Relaxed structures: amorphous Nb27Te73 oxide

A learned potential made each cell by melting and quenching, and DFT then relaxed it at 0 K.

A cell of the glass, with its volume free (Nb8O66Te23), relaxed in r2SCAN+rVV10:
97
Lattice="11.4064 0 0 0 11.4064 0 0 0 11.4064" pbc="T T T"
Nb 1.641 2.357 0.038
Te 4.38 4.476 0.327
O 5.072 9.487 0.253
Te 8.575 6.893 0.383
O 9.848 5.512 0.715
O 1.438 9.216 0.835
O 3.468 2.924 0.865
Te 11.011 9.614 0.88
Nb 5.656 0.233 1.082
O 0.861 3.858 1.089
Te 2.338 7.435 1.056
O 1.666 1.21 1.617
O 3.136 5.547 1.615
O 0.721 6.728 1.613
O 6.297 1.787 1.715
O 4 0.095 1.926
O 9.865 8.483 1.866
O 5.41 4.614 2.009
Te 8.196 2.887 2.076
Nb 11.21 4.975 2.105
O 8.845 1.163 2.204
O 7.964 6.764 2.208
O 6.584 10.583 2.509
O 0.034 10.455 2.644
O 9.958 3.634 2.659
Te 2.837 1.227 3.089
O 4.517 7.199 3.231
Te 4.227 5.327 3.415
Te 8.237 10.762 3.373
O 10.402 6.112 3.617
Nb 9.051 7.489 3.625
Te 3.804 9.089 3.576
O 1.224 4.985 3.688
O 1.962 8.496 3.661
O 1.112 1.98 3.941
O 7.642 2.993 3.955
O 2.499 10.975 3.992
O 7.922 8.982 4.122
Nb 0.592 9.808 4.309
O 10.601 8.642 4.481
O 5.786 5.326 4.712
O 7.532 0.203 4.895
O 8.213 6.498 4.963
Te 0.75 6.074 5.144
O 10.079 2.141 5.212
O 4.158 8.924 5.362
Te 8.706 3.471 5.491
O 2.675 6.499 5.477
O 0.093 11.344 5.471
Te 0.514 1.804 5.682
Te 6.382 6.833 5.763
O 1.285 9.186 6.243
O 3.177 2.351 6.335
O 0.565 4.576 6.314
Te 5 2.621 6.368
O 7.753 2.457 6.676
O 6.401 9.634 6.814
Nb 7.275 11.12 6.786
Te 3.247 7.693 6.95
O 5.556 0.891 6.968
O 9.008 10.245 7.038
O 7.21 5.842 7.139
O 4.747 6.552 7.056
Te 0.622 10.147 7.732
O 2.042 0.026 7.761
O 2.007 6.579 7.995
O 10.714 7.95 7.966
Te 8.854 8.445 7.989
O 5.081 3.438 8.108
Te 1.582 4.337 8.238
O 0.302 2.856 8.261
O 9.767 1.15 8.627
O 7.28 11.241 8.896
Te 3.494 0.589 9.011
O 1.459 9.03 9.014
O 4.157 10.22 8.987
O 7.639 4.144 9.113
O 0.246 5.351 9.196
Te 6.805 5.95 9.186
O 8.579 6.651 9.262
Te 6.552 2.591 9.386
O 6.396 8.254 9.395
Te 10.148 2.797 9.46
Nb 0.604 7.289 9.464
O 9.093 9.406 9.583
O 2.214 3.563 10.065
Nb 5.785 9.849 10.066
Te 8.725 11.4 10.188
O 2.275 0.725 10.444
O 5.135 0.581 10.607
O 8.221 1.946 10.574
O 2.155 6.898 10.659
O 11.207 2.029 10.844
O 10.998 7.95 10.835
O 5.8 3.33 10.929
O 7.1 5.821 11.243
O 7.26 10.702 11.322

A cell of the glass, with its volume free (Nb8O66Te23), relaxed in r2SCAN+rVV10:
97
Lattice="11.3216 0 0 0 11.3216 0 0 0 11.3216" pbc="T T T"
O 2.601 3.121 0.001
O 2.657 8.399 0.109
O 7.472 6.865 0.204
O 10.723 8.351 0.236
Nb 3.512 4.79 0.322
O 1.061 10.596 0.435
Te 1.114 2.183 0.734
O 5.199 3.893 0.653
O 9.929 5.669 0.692
O 0.026 3.674 0.84
Te 7.118 4.024 0.76
Te 6.265 8.176 0.988
O 3.834 11.026 1.112
O 7.412 2.305 1.507
Te 0.016 6.814 1.477
O 7.007 9.82 1.629
O 2.885 5.236 1.912
Te 0.002 10.431 2.251
O 6.773 4.742 2.521
O 1.11 8.849 2.648
O 1.72 2.782 2.696
O 10.117 7.559 2.659
O 7.157 7.604 2.796
O 0.301 5.504 3.121
O 1.516 11.319 3.104
O 10.698 1.166 3.164
Te 8.081 9.229 3.223
Te 8.08 1.697 3.425
O 8.973 3.384 3.569
Te 2.821 9.568 3.644
Te 1.742 4.486 3.729
Te 8.369 5.221 3.81
O 6.397 2.075 4.152
O 10.597 9.988 4.175
O 3.02 7.753 4.332
Nb 0.757 1.569 4.367
Te 5.316 3.81 4.402
O 6.841 9.857 4.52
O 4.489 5.61 4.726
O 0.521 3.411 4.779
Te 10.792 8.201 4.801
O 4.208 10.505 4.79
O 8.896 8.084 4.861
O 6.959 4.719 5.046
O 2.584 1.386 5.146
O 1.689 9.752 5.21
O 9.486 5.392 5.415
O 8.534 1.477 5.503
Nb 3.777 6.88 5.833
O 1.929 5.767 5.925
O 5.398 7.889 5.914
Te 4.076 0.558 6.049
O 11.212 1.083 6.013
O 4.882 3.342 6.165
Te 6.893 8.931 6.379
O 11.03 8.99 6.63
Te 9.524 0.484 6.737
O 2.68 8.136 7.119
O 5.826 10.37 7.073
Nb 1.481 9.546 7.154
Te 9.186 5.132 7.306
O 2.878 11 7.262
O 7.999 6.565 7.442
O 4.223 5.773 7.538
O 10.812 6.176 7.503
O 0.729 3.69 7.651
Te 1.276 5.422 7.685
Te 5.573 4.531 7.997
O 9.402 1.671 8.206
O 6.499 8.414 8.333
O 0.52 11.119 8.301
O 5.208 0.871 8.601
Te 1.503 1.393 8.643
O 7.931 10.956 8.768
O 0.95 8.644 9.08
Nb 6.076 10.299 9.122
O 4.417 3.592 9.199
O 6.216 5.836 9.328
O 9.293 8.163 9.266
Nb 7.601 7.162 9.528
O 8.931 5.508 9.551
O 4.34 9.791 9.824
Te 10.649 9.298 9.945
O 2.664 0.627 9.959
Nb 8.352 1.176 9.965
Te 3.187 7.336 9.982
O 0.443 2.042 10.072
O 6.82 2.712 10.062
Te 5.138 1.801 10.24
Te 10.369 4.48 10.511
O 2.14 5.787 10.48
O 6.806 8.891 10.52
O 6.502 0.314 10.651
O 9.191 3.058 10.659
O 9.344 0.358 11.122
O 4.478 6.45 11.087
Nb 2.878 10.385 11.142

A cell of the glass, with its volume free (Nb10O71Te23), relaxed in r2SCAN+rVV10:
104
Lattice="11.533 0 0 0 11.533 0 0 0 11.533" pbc="T T T"
Te 5.706 0.813 0.151
O 8.766 3.617 0.201
O 2.372 4.983 0.299
Nb 9.273 1.787 0.522
O 5.238 4.387 0.544
O 8.715 9.164 0.604
Te 1.11 6.29 0.825
O 10.306 11.507 0.782
Nb 3.729 3.58 1.07
O 5.774 10.905 1.302
O 4.431 1.81 1.542
O 7.758 5.739 1.537
O 10.745 2.629 1.647
O 5.099 7.081 1.649
Nb 5.272 9.082 1.849
O 8.13 1.355 1.9
Te 9.686 10.099 1.92
O 11.251 9.062 2.052
O 1.921 2.165 2.203
O 2.169 6.839 2.276
Te 2.727 0.432 2.377
O 0.814 4.589 2.571
O 3.559 4.414 2.781
O 3.84 9.518 2.768
O 6.764 9.014 3.045
Te 6.791 4.965 3.072
O 1.008 11.24 3.141
Te 0.181 2.93 3.21
O 8.047 3.606 3.274
Nb 2.366 5.516 3.78
Te 1.078 9.41 3.859
Nb 7.903 1.684 3.985
O 5.807 2.437 4
O 3.475 0.573 4.09
O 7.52 11.381 4.131
Te 10.465 6.287 4.183
O 7.783 6.081 4.288
O 10.503 4.417 4.418
O 9.668 1.657 4.478
O 0.78 6.546 4.572
O 11.008 9.317 4.81
O 3.545 6.287 4.92
Te 6.754 9.665 4.87
O 1.933 4.032 5.029
O 5.797 4.778 5.187
O 5.867 7.74 5.233
O 8.381 8.912 5.323
O 1.943 10.254 5.421
Nb 5.628 2.709 5.802
O 7.453 2.162 5.862
O 9.982 6.782 5.926
Nb 3.334 11.49 5.992
Te 6.64 6.266 6.053
O 4.981 0.956 6.166
O 0.166 2.524 6.174
Te 11.063 0.479 6.485
Te 9.932 3.402 6.549
O 4.31 9.658 6.532
O 2.28 1.317 6.574
Nb 10.019 8.751 6.619
Te 3.184 7.02 6.811
O 3.821 3.302 6.934
Nb 1.94 3.519 6.852
O 9.756 10.634 6.916
O 11.38 4.589 7.267
O 9.811 1.624 7.43
O 2.311 5.434 7.409
O 4.928 6.477 7.371
O 6.389 3.756 7.467
O 0.139 8.642 7.51
O 6.691 10.427 7.651
O 8.987 8.146 8.088
O 0.478 0.202 8.152
O 9.174 4.248 8.347
Te 5.024 9.729 8.295
O 3.845 11.224 8.3
Te 10.406 5.613 8.713
O 2.931 7.898 8.719
O 1.387 3.009 8.776
Te 7.641 0.27 8.923
Te 5.329 3.944 8.961
O 5.216 2.033 9.258
Te 1.088 8.04 9.343
Te 3.3 1.302 9.525
O 8.921 10.507 9.476
O 1.444 9.856 9.786
O 6.887 3.973 10.009
Te 0.046 11.246 9.965
O 11.406 4.821 10.147
Te 8.776 8.633 10.087
O 6.261 11.094 10.052
O 10.68 1.964 10.334
O 10.623 8.609 10.286
O 9.084 6.149 10.363
O 1.45 0.805 10.649
Te 0.702 3.049 10.552
O 8.163 1.151 10.667
O 6.429 6.587 10.687
O 3.196 2.804 10.84
O 4.002 0.241 10.967
O 1.859 7.633 11.242
Nb 7.789 5.156 11.259
Te 4.694 6.923 11.32
O 4.905 8.81 11.366

A cell of the glass, with its volume free (Nb8O66Te23), relaxed in r2SCAN+rVV10:
97
Lattice="11.4863 0 0 0 11.4863 0 0 0 11.4863" pbc="T T T"
O 2.24 8.863 0.001
Te 5.332 11.135 0.056
O 4.266 1.297 0.182
O 0.534 1.681 0.391
O 8.212 2.943 0.368
O 2.905 3.577 0.483
Nb 2.418 1.697 0.739
Te 2.134 5.262 0.897
O 9.914 5.342 1.008
Te 1.04 9.883 1.009
O 11.233 7.591 1.148
O 2.368 11.225 1.193
Te 8.824 9.326 1.26
O 7.012 9.346 1.466
O 6.124 0.501 1.736
Te 8.867 3.661 1.926
O 3.654 6.308 1.895
O 7.473 4.908 2.165
O 8.926 7.715 2.427
O 2.105 2.01 2.636
Te 10.631 6.851 2.852
O 7.852 2.266 3.043
O 9.426 10.316 3.054
O 3.124 4.283 3.311
Nb 6.396 1.199 3.401
O 4.687 2.109 3.397
Te 3.688 6.144 3.781
O 4.114 8.279 3.801
O 4.688 10.665 3.782
Te 7.359 6.017 3.912
Te 2.91 9.865 3.922
O 11.064 8.321 3.992
Te 6.136 9.355 3.972
O 9.187 5.695 4.118
O 1.878 6.561 4.107
Te 3.052 2.585 4.18
O 7.064 11.054 4.182
O 6.557 4.361 4.525
O 0.327 4.168 4.609
O 2.635 0.353 4.738
Nb 10.112 9.908 4.716
O 0.218 10.991 4.652
Te 10.711 2.481 4.992
O 8.547 8.867 5.321
O 6.408 1.837 5.477
O 2.554 9.537 5.723
O 9.356 0.053 5.817
Te 0.752 5.646 5.768
O 7.294 6.524 5.87
O 5.967 9.144 5.85
O 0.638 1.835 6.121
O 9.408 3.125 6.054
O 2.537 4.974 6.13
Te 1.42 11.425 6.208
Te 6.56 3.528 6.252
O 4.715 3.817 6.519
O 11.023 9.307 6.616
O 3.998 7.073 6.663
Te 7.751 11.405 6.838
Nb 7.729 8.074 6.919
O 0.064 4.587 7.229
O 3.082 0.734 7.377
Te 4.465 8.713 7.501
Te 3.573 5.286 7.749
O 8.352 9.871 7.789
O 8.963 7.234 7.985
O 6.178 8.137 8.121
O 8.047 1.2 8.162
Te 8.822 5.104 8.34
O 6.691 5.335 8.424
O 1.889 6.181 8.458
Te 10.966 9.428 8.456
O 2.516 3.727 8.571
O 1.375 9.098 8.619
O 11.252 11.332 8.584
Te 3.708 1.303 9.028
Nb 0.758 4.321 9.04
O 0.029 2.588 9.208
O 8.9 3.373 9.187
O 3.82 8.009 9.185
O 10.487 5.481 9.353
O 4.453 11.125 9.581
Nb 2.057 7.718 9.887
Te 7.83 2.026 10.05
O 2.13 1.152 10.114
Nb 11.33 0.992 10.173
O 8.322 5.726 10.214
Te 6.316 5.807 10.25
O 0.211 7.454 10.236
O 9.49 1.096 10.479
O 6.929 0.082 10.723
O 5.84 4.152 10.759
O 0.778 4.778 10.875
O 2.882 6.247 10.975
Nb 10.159 6.547 11.063
O 0.08 10.604 11.066
O 8.964 7.962 11.193

A cell of the glass, with its volume free (Nb8O66Te23), relaxed in r2SCAN+rVV10:
97
Lattice="11.4628 0 0 0 11.4628 0 0 0 11.4628" pbc="T T T"
O 3.664 3.149 0.003
O 1.567 5.444 0.05
O 0.264 1.9 0.167
Te 6.76 0.123 0.268
O 1.635 11.359 0.515
Nb 2.26 1.81 0.574
O 9.27 6.817 0.612
O 7.645 2.928 0.904
O 5.616 10.109 0.881
O 8.569 9.891 0.97
Te 9.54 2.69 1.054
O 6.141 5.14 1.11
O 4.546 7.614 1.493
Te 6.196 8.347 1.555
O 1.67 3.321 1.717
O 10.789 11.365 1.814
O 3.505 1.082 1.873
Te 5.912 3.454 1.924
Te 1.849 5.176 2.114
O 0.073 5.864 2.223
Nb 9.851 6.787 2.279
O 10.791 8.635 2.251
Te 9.551 10.031 2.557
O 8.841 5.352 2.887
Te 3.426 10.991 3.01
O 4.456 4.478 3.137
O 8.564 8.125 3.291
O 6.17 9.212 3.357
O 6.945 3.538 3.462
O 1.756 11.443 3.658
O 6.564 6.316 3.845
O 1.53 4.636 4.013
O 3.759 7.201 4.238
O 4.515 0.453 4.251
O 9.452 3.385 4.401
O 10.78 1.133 4.493
Nb 4.874 5.715 4.498
Nb 7.995 4.808 4.605
Te 7.272 8.455 4.77
Te 2.602 3.326 4.965
Te 0.252 10.928 5.108
O 8.488 9.895 5.225
O 8.971 6.301 5.345
O 3.605 9.79 5.412
O 8.217 1.134 5.565
O 3.65 4.691 5.749
O 6.26 4.856 5.715
Te 9.836 2.185 5.774
O 6.154 10.154 5.936
Te 3.115 8.077 5.985
O 1.375 0.63 6.1
Nb 4.507 0.176 6.224
O 3.784 1.847 6.373
O 1.382 3.371 6.388
O 8.295 3.955 6.488
O 4.902 7.343 6.459
O 1.042 9.459 6.473
O 10.467 10.956 6.698
Te 7.673 11.073 6.694
O 11.154 5.266 6.961
O 6.095 0.819 7.072
Te 9.599 6.208 7.307
O 10.407 7.922 7.278
Te 6.738 4.176 7.647
O 3.321 11.205 7.821
Nb 11.247 9.556 7.888
Te 1.858 1.003 7.976
O 6.757 6.019 8.007
O 3.477 8.523 7.981
Nb 1.193 4.365 8.113
Nb 5.364 7.505 8.446
O 7.22 8.566 8.383
O 2.934 3.83 8.817
O 0.654 11.289 8.777
O 0.186 3.262 8.964
O 8.197 3.964 9.008
O 1.255 6.139 8.955
O 4.251 6.247 9.108
O 1.028 8.819 9.176
O 9.678 9.737 9.192
O 9.759 6.227 9.555
Te 4.248 2.672 9.696
Te 3.05 9.395 9.68
O 4.931 8.938 9.776
Te 8.161 8.975 9.968
O 2.661 1.404 10.127
O 5.527 4.213 10.096
O 7.305 10.706 10.094
Te 8.494 5.191 10.496
O 6.239 6.89 10.539
Te 0.919 6.967 10.589
O 2.67 7.815 10.782
O 5.425 1.04 10.883
Te 4.825 5.76 11.074
O 9.898 4.049 11.224
Te 11.215 0.06 11.422
O 9.343 1.191 11.386

A cell of the glass, with its volume free (Nb8O66Te23), relaxed in r2SCAN+rVV10:
97
Lattice="11.3476 0 0 0 11.3476 0 0 0 11.3476" pbc="T T T"
O 0.859 4.661 0.021
O 6.028 3.953 0.21
Te 5.122 7.553 0.216
O 0.162 2.179 0.358
O 5.823 9.255 0.526
O 8.428 5.063 0.743
O 6.843 0.25 0.935
Nb 2.518 10.652 0.999
O 9.437 0.648 1.127
Te 9.419 6.686 1.087
O 0.58 10.938 1.108
O 2.951 8.878 1.172
O 2.551 2.422 1.506
O 4.016 0.223 1.683
Nb 0.807 3.382 1.665
Te 6.904 4.418 1.774
O 8 7.723 1.781
Te 4.314 2.126 2.057
O 7.442 2.675 2.091
O 0.712 7.676 2.295
O 10.437 4.034 2.419
Nb 7.998 0.748 2.476
O 1.788 4.792 2.538
O 3.454 6.884 2.763
O 4.473 4.124 2.893
O 2.082 10.3 3.026
O 8.609 10.282 2.98
Nb 2.095 8.244 3.165
O 0.52 2.199 3.28
O 6.448 0.456 3.556
O 6.147 9.054 3.642
Nb 3.241 5.254 3.705
Nb 8.052 8.599 3.663
O 9.199 1.67 3.78
O 3.865 1.661 3.907
O 9.438 7.347 4.03
Te 4.973 10.513 4.028
Te 10.337 3.141 4.119
O 8.511 4.492 4.146
Te 0.427 10.831 4.129
O 7.036 6.881 4.514
O 1.754 6.701 4.682
O 0.798 9.03 4.663
O 3.766 8.654 4.887
O 2.492 3.882 5.019
O 4.454 5.913 5.108
O 1.711 0.23 5.317
Te 8.418 5.938 5.366
O 8.108 9.343 5.502
Te 3.145 2.277 5.638
O 5.239 10.947 5.815
Te 0.36 7.118 5.893
Te 4.933 7.537 5.881
O 10.66 11.041 5.868
Te 6.762 3.062 6.12
O 4.878 3.094 6.22
O 6.932 4.93 6.378
O 0.253 5.261 6.487
O 8.017 0.556 6.877
O 0.862 2.183 6.851
O 9.521 3.365 6.985
Te 0.585 0.36 7.171
Te 8.375 10.095 7.183
O 1.33 7.982 7.253
O 3.841 7.083 7.408
O 6.625 9.767 7.929
O 6.971 2.729 7.956
Te 10.878 4.177 8.045
O 7.944 7.423 7.979
O 3.834 9.739 7.995
Te 5.131 11.134 7.971
O 10.336 0.771 8.249
O 3.293 1.028 8.21
Nb 8.734 1.85 8.518
O 9.939 5.756 8.586
Nb 2.823 8.171 8.613
O 3.12 3.71 8.811
Te 8.016 6.106 9.225
O 1.924 6.539 9.433
O 9.575 3.13 9.525
Te 2.536 1.941 9.645
O 1.355 9.23 9.585
Te 10.957 8.452 9.654
O 7.956 0.758 9.789
Te 4.679 4.156 9.889
O 5.381 11.037 9.961
O 3.962 8.083 10.157
O 6.292 6.801 10.309
O 4.197 2.393 10.623
O 8.931 7.198 10.619
O 2.593 0.177 10.684
O 10.123 9.728 10.728
Te 7.001 10.493 10.783
O 3.7 5.227 11.096
O 0.081 7.323 11.111
Te 10.78 0.439 11.21
Te 1.859 6.252 11.311
